Relaxed structures from a DFT study of interstitial H near the interface of amorphous SiO2 on amorphous InGaZnO4 (model 2)

They can include metastable forms and reference structures, such as a clean host or a free molecule. Learned potentials proposed many of the starting structures, and made any amorphous part.

A periodic cell (Ga20HIn20O150Si35Zn20, charge +1), relaxed in r2SCAN:
246
Lattice="11 0 0 0 11 0 0 0 26.7144" pbc="T T T"
In 8.379 5.772 0.047
In 10.982 9.072 0.081
Zn 9.03 1.196 0.231
O 6.982 1.464 0.18
O 3.533 9.074 0.166
O 7.239 3.958 0.532
Zn 10.758 3.543 0.573
O 6.706 6.9 0.743
Zn 5.877 0.15 0.924
O 6.8 9.481 0.902
O 9.732 10.595 1.024
Ga 2.541 10.54 1.112
Zn 2.66 7.58 1.231
O 9.737 7.889 1.343
Zn 2.405 2.549 1.704
O 3.952 6.249 1.68
O 4.229 0.088 1.786
O 9.577 2.457 1.789
O 1.448 9.195 1.825
O 1.075 4.094 1.963
O 9.081 5.371 2.059
O 1.631 0.873 2.181
Zn 10.708 6.607 2.341
In 8.472 9.284 2.29
Zn 10.572 0.755 2.451
In 7.902 3.456 2.561
In 5.714 6.667 2.583
O 3.507 3.313 3.035
O 1.486 6.848 2.954
In 2.829 5.249 3.159
O 6.631 2.052 3.427
Ga 4.565 10.272 3.437
O 7.449 7.662 3.459
O 6.769 5.08 3.639
Ga 1.643 8.61 3.639
O 8.925 10.858 3.592
In 0.087 3.613 3.705
O 3.555 8.751 3.701
Ga 8.498 6.025 3.793
O 6.363 10.205 3.755
Zn 4.822 2.379 4.028
Zn 1.905 0.859 4.285
O 0.132 1.665 4.266
O 9.185 4.092 4.334
O 4.437 6.222 4.408
O 10.054 6.778 4.421
O 3.854 0.618 4.497
Ga 7.354 0.685 4.468
O 0.939 10.028 4.635
O 1.528 4.643 5.08
Zn 6.88 8.684 5.105
Zn 10.099 0.105 5.169
Ga 5.757 5.131 5.315
Ga 3.724 7.675 5.441
O 1.812 7.789 5.548
O 4.605 3.626 5.668
O 8.633 1.344 5.753
O 5.042 8.958 5.963
Ga 2.757 3.624 6.134
In 0.263 6.352 6.086
O 6.64 6.67 6.145
O 8.279 9.556 6.134
O 6.172 0.937 6.186
O 2.293 1.825 6.261
In 9.096 3.271 6.284
O 7.126 4.162 6.393
Ga 1.11 9.479 6.477
In 4.329 10.986 6.473
O 10.986 10.949 6.942
O 3.967 6.626 7.024
Zn 6.052 2.714 7.123
O 9.6 5.269 7.062
Zn 7.843 0.31 7.296
Ga 7.782 5.757 7.304
O 2.703 9.895 7.301
Ga 0.87 1.466 7.438
O 10.88 8.306 7.434
Zn 5.555 7.698 7.497
O 10.714 2.898 7.579
Ga 9.06 8.803 7.588
O 2.721 4.073 7.916
O 1.065 6.103 8.179
O 8.248 7.328 8.325
Ga 2.953 5.921 8.356
O 4.485 0.632 8.52
O 7.654 1.963 8.463
Zn 0.033 4.502 8.631
Zn 3.384 2.425 8.837
O 8.353 10.037 8.818
O 5.278 3.191 8.912
O 7.243 5.175 9.049
O 5.412 8.727 9.033
O 1.714 1.41 9.088
Ga 0.657 7.81 9.231
In 3.569 9.754 9.215
O 2.567 7.768 9.566
In 5.962 1.382 9.846
Ga 8.692 2.683 9.835
O 4.131 5.741 9.819
Ga 8.732 6.156 9.815
Ga 5.673 4.715 9.895
O 0.438 9.554 10.039
O 10.008 1.451 10.121
O 9.544 4.364 10.123
Zn 9.755 10.53 10.087
O 10.334 7.044 10.252
In 6.996 8.926 10.334
Ga 0.708 1.96 10.505
O 1.08 3.779 10.826
O 3.744 2.499 10.918
Ga 3.666 7.091 11.13
O 3.399 10.591 11.099
O 6.115 10.728 11.115
O 7.486 2.215 11.194
O 7.858 7.086 11.162
H 3.451 1.653 11.317
O 8.666 9.711 11.588
Ga 2.744 3.907 11.667
O 5.89 4.753 11.725
In 1.496 10.054 11.743
O 5.285 7.916 11.847
Zn 10.601 4.66 11.908
O 0.985 1.106 12.095
O 3.005 5.656 12.238
In 9.634 7.926 12.259
O 2.676 8.227 12.312
In 7.482 0.36 12.532
Zn 6.932 3.424 12.678
In 6.667 6.421 12.773
In 4.313 9.655 12.783
O 10.767 6.282 12.857
Zn 1.444 7.02 13.217
O 0.282 9.05 13.31
O 2.624 3.369 13.416
O 6.163 1.929 13.538
O 8.081 4.764 13.541
O 10.336 3.467 13.6
O 8.959 0.7 13.832
O 8.142 7.583 13.826
O 2.439 10.46 13.818
In 0.927 2.095 13.901
O 5.684 10.538 14.059
In 3.466 5.046 14.279
O 5.261 6.226 14.389
Si 1.123 9.84 14.496
Si 9.173 4.109 14.579
Si 5.617 1.025 14.761
O 0.16 0.072 14.979
O 2.17 6.477 15.093
Si 9.511 10.978 15.134
O 4.136 1.465 15.255
O 8.972 9.483 15.341
O 8.305 3.029 15.428
Si 8.15 8.106 15.358
O 4.008 8.241 15.591
O 1.644 2.479 15.729
Si 5.284 7.239 15.693
O 9.864 5.019 15.752
O 6.576 8.168 15.777
O 1.406 8.886 15.759
O 6.603 1.136 16.052
Si 3.164 2.386 16.149
O 3.902 3.95 16.147
Si 2.512 7.754 16.059
O 9.194 0.786 16.486
Si 7.991 1.858 16.494
O 8.826 7.217 16.502
O 5.083 6.213 16.928
Si 9.397 5.832 17.083
Si 4.657 4.735 17.424
O 2.562 7.517 17.636
O 3.163 1.934 17.682
O 5.927 3.892 17.862
O 8.25 5.051 17.911
O 7.976 2.413 18.006
O 10.554 6.191 18.156
O 0.742 0.775 18.417
Si 7.408 3.824 18.526
O 3.628 4.832 18.635
Si 2.011 1.764 18.8
Si 2.577 7.921 19.207
O 1.392 3.185 19.254
O 9.855 9.775 19.273
O 2.994 9.457 19.468
Si 10.848 0.048 19.576
Si 10.851 6.555 19.718
O 1.126 7.538 19.779
O 2.881 1.081 19.988
O 3.648 7.037 20.013
O 7.377 3.855 20.134
Si 3.796 5.445 20.139
O 9.924 1.135 20.369
O 9.684 7.426 20.449
O 0.125 5.15 20.499
Si 2.553 10.601 20.541
Si 9.284 8.99 20.623
O 0.955 10.498 20.638
Si 1.256 3.992 20.652
O 5.262 5.227 20.701
O 2.656 4.731 21.023
O 7.693 9.052 20.988
Si 6.5 4.455 21.362
Si 9.395 0.593 21.813
O 0.983 2.868 21.783
O 7.773 0.544 21.922
O 9.818 9.979 21.856
O 3.183 10.474 21.995
O 7.351 5.499 22.22
Si 7.236 10.019 22.242
O 5.88 3.267 22.262
O 5.645 9.891 22.334
O 10.044 1.523 22.96
Si 4.393 10.625 23.029
Si 0.466 2.276 23.184
O 4.854 1.129 23.378
O 9.621 4.99 23.383
O 8.834 7.409 23.376
Si 8.262 5.886 23.495
Si 5.302 2.65 23.615
O 7.827 9.726 23.735
O 1.394 1.232 24.033
O 3.955 3.397 24.188
O 0.488 3.501 24.227
O 0.933 6.038 24.279
Si 8.871 8.669 24.393
O 3.895 9.947 24.4
Si 10.78 4.914 24.479
O 6.45 2.816 24.763
O 3.204 7.38 24.824
O 7.537 5.624 24.888
O 10.296 9.202 24.862
Si 2.041 6.403 25.401
Si 4.001 8.682 25.387
O 5.582 8.331 25.461
Si 1.211 1.284 25.655
Si 3.459 3.553 25.715
O 8.169 8.152 25.8
O 2.739 4.984 25.92
O 10.227 4.931 26.03
O 10.79 1.853 26.189
O 2.386 2.379 26.259
O 1.527 10.828 26.28
Si 6.357 2.915 26.378
Si 6.742 8.245 26.549
O 1.285 7.171 26.61
O 4.753 3.204 26.682

A periodic cell (Ga20HIn20O150Si35Zn20, charge +1), relaxed in r2SCAN:
246
Lattice="11 0 0 0 11 0 0 0 26.7144" pbc="T T T"
In 8.405 5.781 0.088
In 10.982 9.026 0.054
Zn 9.023 1.159 0.228
O 6.987 1.452 0.166
O 3.526 9.041 0.154
O 7.25 3.949 0.546
Zn 10.735 3.51 0.6
O 6.717 6.901 0.748
Zn 5.879 0.16 0.945
O 6.779 9.473 0.91
O 9.729 10.541 0.989
Ga 2.54 10.501 1.083
Zn 2.656 7.55 1.228
O 9.726 7.806 1.295
Zn 2.364 2.541 1.692
O 3.953 6.231 1.684
O 4.216 0.057 1.782
O 9.562 2.411 1.817
O 1.437 9.167 1.811
O 1.03 4.069 2.001
O 1.602 0.842 2.128
O 9.083 5.323 2.103
Zn 10.702 6.556 2.348
In 8.481 9.23 2.258
Zn 10.552 0.711 2.437
In 7.892 3.436 2.584
In 5.715 6.656 2.583
O 1.479 6.821 2.945
O 3.503 3.296 2.987
In 2.827 5.226 3.164
O 6.603 2.01 3.384
Ga 4.557 10.264 3.443
O 7.46 7.644 3.454
O 8.945 10.816 3.547
O 6.752 5.068 3.641
Ga 1.622 8.576 3.63
O 3.527 8.758 3.711
In 0.04 3.587 3.755
Ga 8.486 5.988 3.833
O 6.353 10.198 3.765
Zn 4.814 2.392 4.025
Zn 1.916 0.773 4.156
O 0.213 1.64 4.301
Ga 7.368 0.666 4.424
O 9.147 4.059 4.414
O 4.426 6.246 4.411
O 10.05 6.748 4.437
O 3.823 0.621 4.483
O 0.904 9.999 4.611
O 1.516 4.633 5.07
Zn 6.88 8.677 5.101
Zn 10.105 0.11 5.155
Ga 5.731 5.138 5.318
Ga 3.712 7.702 5.445
O 1.785 7.773 5.547
O 4.566 3.65 5.6
O 8.63 1.325 5.664
O 5.03 8.996 5.961
Ga 2.76 3.666 6.113
In 0.24 6.325 6.107
O 6.646 6.717 6.122
O 8.278 9.564 6.121
O 6.157 0.963 6.237
In 9.034 3.227 6.414
O 7.036 4.206 6.407
In 4.304 0.03 6.475
O 2.491 1.837 6.48
Ga 1.085 9.467 6.457
O 0.011 10.975 6.94
O 3.969 6.683 7.035
O 9.552 5.284 7.136
Zn 7.836 0.36 7.284
Zn 6.137 2.684 7.268
Ga 7.733 5.773 7.309
O 2.683 9.879 7.265
Ga 0.909 1.471 7.449
O 10.849 8.323 7.444
O 10.872 2.98 7.46
Zn 5.571 7.743 7.483
Ga 9.025 8.815 7.584
O 2.793 4.153 7.888
O 7.995 2.256 8.138
O 1.048 6.108 8.179
Ga 2.956 5.974 8.365
O 8.176 7.372 8.362
Zn 3.371 2.392 8.534
O 4.433 0.578 8.563
Zn 10.995 4.51 8.646
O 8.35 10.098 8.8
O 5.273 3.037 9.018
O 1.73 1.469 9.143
O 7.187 5.186 9.053
O 5.394 8.707 9.066
Ga 0.636 7.815 9.22
In 3.519 9.685 9.17
O 2.556 7.736 9.549
Ga 8.59 2.672 9.804
O 4.147 5.744 9.827
Ga 8.701 6.146 9.814
Ga 5.639 4.653 9.883
O 0.497 9.578 10.039
Zn 9.804 10.542 10.036
O 9.957 1.482 10.147
O 9.484 4.358 10.167
O 10.3 7.069 10.229
In 7.026 8.906 10.299
In 5.266 1.269 10.373
Ga 0.663 1.992 10.515
O 1.046 3.816 10.793
O 3.496 10.66 11.034
O 7.334 2.114 11.081
Ga 3.7 7.096 11.128
O 7.857 7.074 11.182
O 4.028 2.81 11.345
O 6.08 10.586 11.301
O 8.709 9.711 11.54
Ga 2.617 3.994 11.719
O 5.918 4.672 11.733
In 1.566 10.146 11.736
H 4.745 3.346 11.762
Zn 10.54 4.673 11.918
O 5.305 7.86 11.871
O 0.944 1.145 12.104
O 2.717 8.311 12.247
O 2.998 5.727 12.268
In 9.645 7.926 12.252
In 7.579 0.352 12.477
Zn 7.059 3.367 12.652
In 4.397 9.663 12.747
O 10.803 6.302 12.83
In 6.662 6.392 12.783
Zn 1.462 7.109 13.184
O 0.321 9.052 13.308
O 6.189 1.885 13.481
O 2.428 3.52 13.477
O 8.095 4.764 13.519
O 10.315 3.473 13.603
O 8.981 0.753 13.825
O 8.154 7.57 13.827
O 2.443 10.508 13.786
In 0.897 2.099 13.934
O 5.641 10.519 14.146
In 3.407 5.112 14.33
O 5.253 6.221 14.411
Si 1.141 9.875 14.484
Si 9.174 4.126 14.588
Si 5.619 1.032 14.747
O 0.153 0.091 14.966
Si 9.508 0.005 15.126
O 2.133 6.567 15.093
O 4.151 1.557 15.21
O 8.945 9.517 15.299
O 8.288 3.058 15.428
Si 8.162 8.117 15.351
O 4.026 8.26 15.609
Si 5.289 7.246 15.709
O 1.634 2.442 15.765
O 9.858 5.044 15.751
O 6.596 8.151 15.79
O 1.446 8.98 15.783
O 6.595 1.179 16.044
Si 2.518 7.817 16.077
Si 3.163 2.405 16.154
O 3.862 3.99 16.167
O 9.185 0.813 16.476
Si 7.982 1.886 16.496
O 8.878 7.265 16.501
O 5.072 6.232 16.952
Si 9.4 5.862 17.086
Si 4.643 4.754 17.441
O 2.558 7.548 17.649
O 3.194 1.941 17.686
O 5.918 3.906 17.859
O 8.228 5.093 17.894
O 7.981 2.449 18.004
O 10.56 6.185 18.162
O 0.763 0.781 18.416
Si 7.401 3.858 18.522
O 3.625 4.843 18.661
Si 2.032 1.771 18.799
Si 2.579 7.932 19.225
O 1.408 3.19 19.258
O 9.878 9.777 19.261
O 2.996 9.466 19.489
Si 10.861 0.057 19.572
Si 10.854 6.553 19.725
O 1.129 7.536 19.792
O 2.9 1.092 19.989
O 3.65 7.048 20.028
O 7.374 3.892 20.129
Si 3.79 5.455 20.165
O 9.922 1.141 20.352
O 9.683 7.428 20.442
O 0.119 5.146 20.502
Si 9.288 8.994 20.606
O 0.962 10.523 20.649
Si 2.56 10.619 20.554
Si 1.255 3.991 20.659
O 5.252 5.231 20.734
O 2.646 4.743 21.042
O 7.695 9.056 20.961
Si 6.494 4.451 21.376
Si 9.387 0.596 21.794
O 0.979 2.865 21.785
O 9.816 9.984 21.839
O 7.765 0.546 21.893
O 3.186 10.503 22.009
Si 7.235 10.019 22.217
O 5.883 3.238 22.25
O 7.333 5.48 22.261
O 5.644 9.881 22.313
O 10.031 1.521 22.947
Si 4.407 10.616 23.035
Si 0.456 2.265 23.182
O 4.892 1.105 23.413
O 9.609 4.984 23.407
O 8.812 7.406 23.372
Si 8.254 5.883 23.525
Si 5.321 2.637 23.62
O 7.832 9.736 23.71
O 1.38 1.216 24.026
O 3.964 3.374 24.184
O 0.47 3.479 24.236
O 0.931 6.009 24.28
Si 8.864 8.673 24.38
O 3.9 9.919 24.392
Si 10.771 4.894 24.498
O 6.471 2.835 24.761
O 3.205 7.351 24.807
O 10.302 9.182 24.835
O 7.551 5.641 24.931
Si 2.046 6.375 25.392
Si 4 8.653 25.375
O 5.578 8.301 25.456
Si 1.206 1.263 25.65
Si 3.467 3.529 25.712
O 8.161 8.193 25.796
O 2.746 4.959 25.917
O 10.232 4.909 26.053
O 10.789 1.827 26.206
O 2.387 2.358 26.251
O 1.53 10.8 26.253
Si 6.372 2.914 26.379
Si 6.736 8.243 26.547
O 1.291 7.146 26.599
O 4.763 3.185 26.675

A periodic cell (Ga20HIn20O150Si35Zn20, net moment 1 μB), relaxed in r2SCAN:
246
Lattice="11 0 0 0 11 0 0 0 26.7144" pbc="T T T"
In 8.388 5.785 0.067
In 10.977 9.059 0.075
Zn 9.022 1.178 0.224
O 6.974 1.459 0.153
O 3.521 9.066 0.155
O 7.234 3.96 0.521
Zn 10.742 3.529 0.584
O 6.701 6.909 0.735
O 6.798 9.491 0.896
Zn 5.883 0.168 0.955
O 9.73 10.576 1.012
Ga 2.532 10.535 1.108
Zn 2.651 7.573 1.236
O 9.72 7.854 1.309
Zn 2.385 2.544 1.721
O 3.949 6.245 1.672
O 4.22 0.077 1.78
O 9.546 2.433 1.762
O 1.435 9.188 1.814
O 1.058 4.077 1.965
O 9.073 5.354 2.063
O 1.617 0.863 2.166
In 8.472 9.264 2.287
Zn 10.694 6.599 2.354
Zn 10.554 0.754 2.451
In 7.893 3.446 2.559
In 5.707 6.669 2.583
O 1.482 6.845 2.942
O 3.53 3.32 3.001
In 2.832 5.246 3.163
O 6.618 2.025 3.394
Ga 4.555 10.264 3.436
O 7.449 7.653 3.454
O 6.754 5.072 3.635
Ga 1.634 8.606 3.638
O 8.92 10.846 3.581
In 0.092 3.628 3.74
O 3.545 8.745 3.689
O 6.354 10.194 3.748
Ga 8.488 6.007 3.803
Zn 4.817 2.374 4.021
O 0.122 1.661 4.249
Zn 1.892 0.851 4.286
O 9.165 4.082 4.333
O 4.432 6.223 4.41
O 10.05 6.77 4.41
O 3.842 0.617 4.485
Ga 7.344 0.675 4.459
O 0.924 10.025 4.629
O 1.544 4.646 5.08
Zn 6.874 8.675 5.106
Zn 10.09 0.102 5.166
Ga 5.751 5.13 5.317
Ga 3.716 7.673 5.443
O 1.807 7.791 5.541
O 8.623 1.338 5.741
O 4.603 3.616 5.662
O 5.032 8.958 5.959
Ga 2.758 3.615 6.138
In 0.259 6.35 6.087
O 6.638 6.673 6.145
O 8.273 9.551 6.133
O 6.163 0.936 6.175
O 2.284 1.817 6.258
In 9.08 3.265 6.291
O 7.114 4.164 6.401
Ga 1.1 9.477 6.476
In 4.316 10.991 6.467
O 10.976 10.947 6.942
O 3.962 6.624 7.029
Zn 6.035 2.712 7.122
O 9.591 5.268 7.07
Zn 7.829 0.306 7.288
Ga 7.774 5.759 7.312
O 2.692 9.896 7.297
Ga 0.864 1.461 7.443
O 10.876 8.302 7.438
Zn 5.548 7.703 7.499
O 10.705 2.892 7.584
Ga 9.056 8.802 7.588
O 2.723 4.064 7.92
O 1.067 6.102 8.192
O 8.242 7.332 8.337
Ga 2.952 5.91 8.36
O 4.482 0.633 8.518
O 7.655 1.959 8.462
Zn 0.017 4.507 8.619
Zn 3.386 2.419 8.843
O 8.348 10.04 8.819
O 5.28 3.189 8.92
O 5.406 8.731 9.038
O 1.71 1.407 9.094
O 7.243 5.174 9.062
Ga 0.659 7.808 9.235
In 3.559 9.758 9.211
O 2.571 7.773 9.576
In 5.964 1.371 9.848
Ga 8.694 2.684 9.83
O 4.125 5.733 9.829
Ga 8.735 6.156 9.822
Ga 5.671 4.713 9.902
O 0.439 9.552 10.046
O 10.006 1.451 10.133
O 9.546 4.365 10.134
Zn 9.761 10.53 10.077
O 10.339 7.043 10.265
In 7 8.925 10.33
Ga 0.707 1.964 10.511
O 1.085 3.777 10.849
O 3.749 2.496 10.925
Ga 3.667 7.101 11.128
O 3.393 10.615 11.093
O 6.107 10.719 11.144
O 7.493 2.21 11.199
O 7.867 7.087 11.175
H 3.45 1.647 11.314
O 8.675 9.718 11.593
Ga 2.756 3.913 11.668
O 5.885 4.755 11.738
In 1.499 10.058 11.748
O 5.292 7.914 11.849
Zn 10.609 4.673 11.906
O 0.98 1.107 12.104
O 3.002 5.668 12.244
In 9.644 7.93 12.259
O 2.689 8.244 12.319
In 7.507 0.365 12.528
Zn 6.936 3.426 12.672
In 4.343 9.685 12.749
In 6.671 6.427 12.776
O 10.773 6.286 12.875
Zn 1.452 7.032 13.209
O 0.293 9.056 13.33
O 2.644 3.376 13.425
O 6.185 1.93 13.553
O 10.341 3.469 13.611
O 8.078 4.762 13.561
O 8.15 7.587 13.84
O 2.451 10.477 13.827
O 8.961 0.7 13.859
In 0.943 2.106 13.899
O 5.689 10.536 14.081
In 3.481 5.065 14.271
O 5.274 6.242 14.407
Si 1.14 9.852 14.506
Si 9.179 4.108 14.586
Si 5.631 1.025 14.769
O 0.171 0.078 14.999
O 2.183 6.489 15.1
Si 9.525 10.977 15.152
O 4.152 1.477 15.262
Si 8.161 8.11 15.369
O 8.993 9.48 15.368
O 8.318 3.032 15.452
O 4.022 8.251 15.627
O 1.655 2.49 15.734
Si 5.298 7.253 15.71
O 9.873 5.02 15.76
O 6.59 8.182 15.8
O 1.425 8.904 15.776
O 6.61 1.137 16.069
Si 3.177 2.4 16.145
Si 2.521 7.762 16.067
O 3.917 3.962 16.151
O 9.202 0.783 16.508
Si 8 1.855 16.506
O 8.825 7.214 16.518
O 5.106 6.222 16.947
Si 9.407 5.832 17.088
Si 4.67 4.743 17.426
O 2.557 7.509 17.646
O 3.175 1.947 17.681
O 5.937 3.898 17.874
O 8.271 5.047 17.931
O 7.98 2.408 18.022
O 10.569 6.195 18.156
O 0.75 0.781 18.406
Si 7.418 3.822 18.535
O 3.637 4.837 18.636
Si 2.018 1.772 18.79
O 1.395 3.19 19.249
Si 2.579 7.922 19.211
O 9.861 9.777 19.258
O 3 9.458 19.466
Si 10.853 0.052 19.561
Si 10.857 6.559 19.718
O 1.13 7.545 19.792
O 2.884 1.086 19.979
O 3.649 7.04 20.022
O 7.383 3.856 20.144
Si 3.801 5.447 20.139
O 9.927 1.139 20.351
O 9.684 7.43 20.44
O 0.13 5.154 20.5
Si 2.555 10.607 20.533
Si 9.286 8.994 20.608
O 0.958 10.502 20.625
Si 1.259 3.992 20.65
O 5.268 5.232 20.7
O 2.661 4.729 21.021
O 7.694 9.057 20.969
Si 6.498 4.451 21.367
Si 9.393 0.599 21.794
O 0.984 2.864 21.774
O 9.819 9.986 21.838
O 7.77 0.549 21.894
O 3.184 10.483 21.987
O 5.864 3.258 22.248
O 7.341 5.491 22.237
Si 7.236 10.024 22.224
O 5.644 9.893 22.316
O 10.037 1.529 22.942
Si 4.394 10.622 23.024
Si 0.463 2.274 23.177
O 4.861 1.121 23.381
O 9.621 4.999 23.381
O 8.818 7.417 23.363
Si 8.261 5.891 23.505
Si 5.298 2.648 23.612
O 7.834 9.741 23.713
O 1.386 1.225 24.02
O 3.946 3.389 24.177
O 0.484 3.501 24.213
O 0.934 6.033 24.271
Si 8.866 8.676 24.384
O 3.889 9.934 24.384
Si 10.777 4.913 24.482
O 6.452 2.83 24.748
O 3.208 7.37 24.809
O 10.298 9.194 24.846
O 7.548 5.636 24.902
Si 2.043 6.398 25.394
Si 3.996 8.675 25.382
O 5.578 8.335 25.452
Si 1.206 1.277 25.647
Si 3.453 3.544 25.709
O 8.157 8.176 25.786
O 2.739 4.977 25.907
O 10.227 4.923 26.028
O 10.783 1.845 26.17
O 2.381 2.372 26.241
O 1.527 10.82 26.264
Si 6.358 2.918 26.368
Si 6.736 8.256 26.547
O 1.287 7.169 26.596
O 4.752 3.198 26.664

A periodic cell (Ga20HIn20O150Si35Zn20, net moment 1 μB), relaxed in r2SCAN:
246
Lattice="11 0 0 0 11 0 0 0 26.7144" pbc="T T T"
In 10.994 9.026 0.045
In 8.405 5.844 0.115
O 3.471 9.068 0.066
Zn 9.033 1.158 0.234
O 6.998 1.474 0.16
Zn 10.718 3.527 0.62
O 7.237 3.986 0.554
O 6.644 6.935 0.715
O 6.781 9.51 0.896
Zn 5.906 0.216 1.007
O 9.748 10.532 0.98
Ga 2.539 10.509 1.091
Zn 2.664 7.557 1.211
O 9.713 7.778 1.242
Zn 2.356 2.536 1.738
O 3.946 6.245 1.702
O 4.23 0.012 1.785
O 9.543 2.4 1.787
O 1.46 9.151 1.809
O 1.027 4.052 2.013
O 1.629 0.832 2.149
O 9.082 5.329 2.091
In 8.482 9.22 2.24
Zn 10.566 0.714 2.446
Zn 10.698 6.577 2.366
In 7.893 3.433 2.578
In 5.71 6.67 2.6
O 3.553 3.315 2.96
O 1.482 6.821 2.95
In 2.835 5.23 3.192
O 6.61 1.973 3.342
O 7.473 7.637 3.434
Ga 4.574 10.237 3.457
O 8.95 10.796 3.529
O 6.748 5.064 3.638
Ga 1.678 8.568 3.642
O 3.577 8.716 3.714
In 0.065 3.586 3.798
Ga 8.491 5.979 3.833
O 6.373 10.171 3.772
Zn 4.827 2.371 4.016
O 0.169 1.609 4.246
Zn 1.93 0.807 4.265
Ga 7.376 0.65 4.418
O 9.142 4.064 4.385
O 10.061 6.754 4.415
O 3.874 0.6 4.49
O 4.433 6.224 4.459
O 0.954 9.984 4.628
Zn 10.094 0.058 5.146
O 1.561 4.621 5.07
Zn 6.912 8.668 5.116
Ga 5.749 5.117 5.33
Ga 3.753 7.668 5.516
O 8.642 1.329 5.639
O 4.595 3.604 5.606
O 1.846 7.752 5.562
O 5.052 8.976 5.997
Ga 2.783 3.585 6.119
In 0.285 6.33 6.077
O 6.681 6.739 6.103
O 8.33 9.579 6.099
O 6.19 0.956 6.245
O 2.37 1.767 6.278
In 9.02 3.235 6.383
O 7.056 4.23 6.424
In 4.326 0.038 6.511
Ga 1.131 9.468 6.474
O 10.992 10.944 6.932
O 9.579 5.31 7.072
O 4.029 6.636 7.15
Zn 7.875 0.405 7.287
Zn 6.148 2.684 7.26
Ga 7.785 5.829 7.291
O 2.724 9.846 7.294
Ga 0.877 1.479 7.392
O 10.882 3.012 7.361
O 10.924 8.304 7.447
Zn 5.636 7.739 7.517
Ga 9.126 8.873 7.559
O 2.818 4.052 7.89
O 8.074 2.288 8.157
O 1.076 6.08 8.197
O 8.291 7.431 8.337
Ga 2.956 5.865 8.412
Zn 10.895 4.542 8.547
O 4.452 0.578 8.595
Zn 3.362 2.397 8.807
O 8.476 10.174 8.784
O 5.412 3.06 9.011
O 7.178 5.355 9.027
O 1.635 1.423 9.069
O 5.498 8.729 9.087
Ga 0.694 7.788 9.239
In 3.592 9.649 9.191
O 2.635 7.654 9.618
Ga 8.64 2.739 9.836
Ga 8.714 6.251 9.837
Ga 5.705 4.658 9.86
O 0.597 9.559 10.017
Zn 9.986 10.652 9.967
O 9.532 4.449 10.114
O 3.928 5.421 10.056
O 10.019 1.588 10.284
O 10.375 7.068 10.301
In 7.155 9.084 10.252
In 5.321 1.299 10.421
Ga 0.812 2.05 10.557
O 3.595 2.441 10.821
O 7.368 2.226 11.126
O 1.196 3.798 11.079
O 3.554 10.503 11.09
O 7.903 7.262 11.186
Ga 3.575 7.061 11.252
Ga 3.076 4.066 11.419
O 6.212 10.643 11.405
O 8.885 9.861 11.524
O 6.094 4.864 11.622
Zn 10.697 4.823 11.84
In 1.611 10.075 11.777
O 5.194 7.796 11.919
O 0.983 1.056 12.097
In 9.683 8.037 12.278
In 7.868 0.543 12.384
O 2.808 5.662 12.396
O 2.622 8.245 12.388
Zn 6.64 3.427 12.75
In 6.709 6.498 12.778
In 4.462 9.626 12.793
O 10.698 6.357 12.947
O 4.286 3.599 13.103
Zn 1.396 7.044 13.325
H 4.028 2.711 13.384
O 0.297 9.166 13.421
O 6.425 1.701 13.587
O 10.175 3.593 13.57
O 7.854 4.81 13.681
O 9.348 0.803 13.843
In 0.419 1.97 13.81
O 8.154 7.698 13.862
O 2.539 10.478 13.864
In 3.568 5.155 14.293
O 5.591 10.381 14.333
O 5.327 6.351 14.466
Si 9.032 4.179 14.598
Si 1.242 9.874 14.565
O 2.055 2.967 14.686
Si 5.725 0.896 14.828
Si 9.649 0.022 15.225
O 0.318 0.116 15.189
O 4.282 1.581 15.198
O 2.214 6.494 15.169
O 8.261 3.02 15.442
Si 8.19 8.18 15.401
O 8.954 9.601 15.365
Si 3.138 2.531 15.793
O 9.779 5.026 15.79
Si 5.351 7.278 15.813
O 4.058 8.253 15.804
O 1.482 8.911 15.835
O 6.66 8.178 15.951
O 6.656 1.08 16.162
O 3.914 4.001 16.161
Si 2.549 7.75 16.16
O 9.262 0.871 16.526
Si 8.009 1.886 16.549
O 8.977 7.324 16.511
O 5.147 6.198 17.019
O 2.46 1.971 17.113
Si 9.368 5.883 17.106
Si 4.669 4.726 17.456
O 2.499 7.442 17.729
O 5.908 3.837 17.911
O 8.145 5.167 17.903
O 8.043 2.496 18.04
O 10.524 6.129 18.212
O 0.481 0.736 18.319
Si 1.759 1.735 18.535
Si 7.403 3.883 18.547
O 3.61 4.772 18.647
O 1.262 3.128 19.183
Si 2.527 7.85 19.294
O 9.823 9.687 19.303
O 2.863 1.015 19.483
O 2.984 9.374 19.539
Si 10.746 0.013 19.574
Si 10.81 6.492 19.775
O 1.067 7.5 19.868
O 3.573 6.938 20.101
O 7.396 3.913 20.155
Si 3.749 5.345 20.169
O 9.814 1.085 20.365
Si 2.563 10.694 20.383
O 0.089 5.076 20.533
O 9.63 7.351 20.496
Si 1.19 3.881 20.623
O 0.968 10.612 20.577
O 5.208 5.138 20.749
Si 9.247 8.921 20.659
O 2.609 4.575 21
O 7.656 8.997 21
Si 6.479 4.412 21.403
O 0.928 2.729 21.724
Si 9.332 0.543 21.823
O 3.261 10.858 21.809
O 7.711 0.494 21.901
O 9.806 9.94 21.854
O 5.899 3.162 22.249
Si 7.169 9.976 22.232
O 7.269 5.464 22.304
O 5.576 9.851 22.273
O 9.984 1.472 22.963
Si 4.361 10.655 22.965
Si 0.42 2.213 23.167
O 9.584 4.993 23.395
O 8.772 7.406 23.366
O 4.956 1.05 23.519
Si 8.225 5.88 23.544
Si 5.347 2.607 23.649
O 7.78 9.719 23.715
O 1.353 1.188 24.021
O 3.975 3.342 24.173
O 0.449 3.473 24.155
O 3.726 9.835 24.195
O 0.926 5.987 24.266
Si 8.829 8.667 24.387
Si 10.754 4.88 24.481
O 6.499 2.87 24.765
O 3.225 7.302 24.784
O 10.27 9.172 24.827
O 7.546 5.65 24.959
Si 3.95 8.669 25.297
Si 2.048 6.35 25.378
O 5.553 8.429 25.406
Si 1.192 1.261 25.652
Si 3.467 3.503 25.704
O 8.117 8.195 25.791
O 2.742 4.932 25.896
O 10.217 4.894 26.03
O 10.78 1.851 26.179
O 2.389 2.337 26.227
O 1.5 10.801 26.263
Si 6.385 2.938 26.388
Si 6.684 8.288 26.532
O 1.301 7.139 26.576
O 4.766 3.174 26.661
